Relaxed structures: P2/c ZnWO4(010) on Ibam Ba2ZnAs2(010)

2 cells of ZnWO4(010) on 1 of Ba2ZnAs2(010), with [101] along [001]; the film is strained by +2.5% and −4.0% in the plane and +1.8% along its normal. The learned potential PET-MAD placed the film on the substrate, for up to three pairs of terminations. DFT then relaxed up to 6 Å on each side of the interface, with the rest of the substrate held and the rest of the film rigid, and the same atoms of each slab alone.

The strained slab of P2/c ZnWO4(010) alone (64 O, 16 W and 16 Zn atoms), relaxed in r2SCAN+rVV10:
96
Lattice="6.543 0 0 0 6.8807 0 0 0 35.84" pbc="T T F"
O 1.524 1.043 7.052
O 5.25 1.416 7.052
O 4.795 4.484 7.052
O 1.978 4.856 7.052
Zn 3.387 1.23 7.665
Zn 0.116 4.67 7.665
W 0.115 1.23 8.12
W 3.387 4.67 8.12
O 3.118 2.877 8.666
O 0.383 3.023 8.667
O 6.389 6.317 8.666
O 3.654 6.464 8.667
O 1.458 1.153 9.828
O 5.313 1.309 9.827
O 4.73 4.594 9.828
O 2.042 4.749 9.827
W 1.749 2.951 10.329
W 5.021 6.392 10.329
Zn 5.021 2.951 11.006
Zn 1.749 6.391 11.005
O 3.116 2.632 11.433
O 0.383 3.271 11.433
O 6.388 6.072 11.432
O 3.655 6.712 11.433
O 1.467 0.916 12.838
O 5.301 1.548 12.835
O 4.739 4.356 12.838
O 2.03 4.988 12.835
Zn 3.385 1.228 13.229
Zn 0.113 4.668 13.229
W 0.111 1.231 13.961
W 3.382 4.671 13.961
O 3.079 2.858 14.426
O 0.413 3.045 14.432
O 6.35 6.298 14.426
O 3.684 6.485 14.432
O 1.444 1.138 15.621
O 5.322 1.325 15.617
O 4.716 4.579 15.621
O 2.05 4.765 15.617
W 1.748 2.95 16.088
W 5.019 6.391 16.088
Zn 5.021 2.949 16.821
Zn 1.75 6.389 16.821
O 3.104 2.636 17.211
O 0.394 3.27 17.214
O 6.376 6.076 17.211
O 3.666 6.71 17.214
O 1.467 0.916 18.626
O 5.301 1.548 18.623
O 4.739 4.356 18.626
O 2.03 4.988 18.623
Zn 3.385 1.228 19.017
Zn 0.113 4.668 19.017
W 0.111 1.231 19.75
W 3.382 4.671 19.75
O 3.079 2.858 20.215
O 0.413 3.045 20.221
O 6.35 6.298 20.215
O 3.684 6.485 20.221
O 1.444 1.138 21.41
O 5.322 1.325 21.406
O 4.716 4.579 21.41
O 2.05 4.765 21.406
W 1.748 2.95 21.877
W 5.019 6.391 21.877
Zn 5.021 2.949 22.609
Zn 1.75 6.389 22.609
O 3.104 2.636 22.999
O 0.394 3.27 23.003
O 6.376 6.076 22.999
O 3.666 6.71 23.003
O 1.48 0.906 24.408
O 5.288 1.556 24.408
O 4.752 4.346 24.408
O 2.017 4.996 24.408
Zn 3.384 1.227 24.836
Zn 0.113 4.668 24.836
W 0.112 1.23 25.508
W 3.384 4.67 25.508
O 3.091 2.874 26.006
O 0.402 3.027 26.01
O 6.363 6.314 26.006
O 3.674 6.468 26.01
O 1.48 1.157 27.18
O 5.287 1.303 27.177
O 4.751 4.597 27.18
O 2.015 4.743 27.177
W 1.747 2.95 27.724
W 5.018 6.39 27.724
Zn 5.018 2.949 28.178
Zn 1.747 6.389 28.178
O 3.16 2.766 28.787
O 0.334 3.134 28.789
O 6.431 6.206 28.787
O 3.606 6.574 28.789
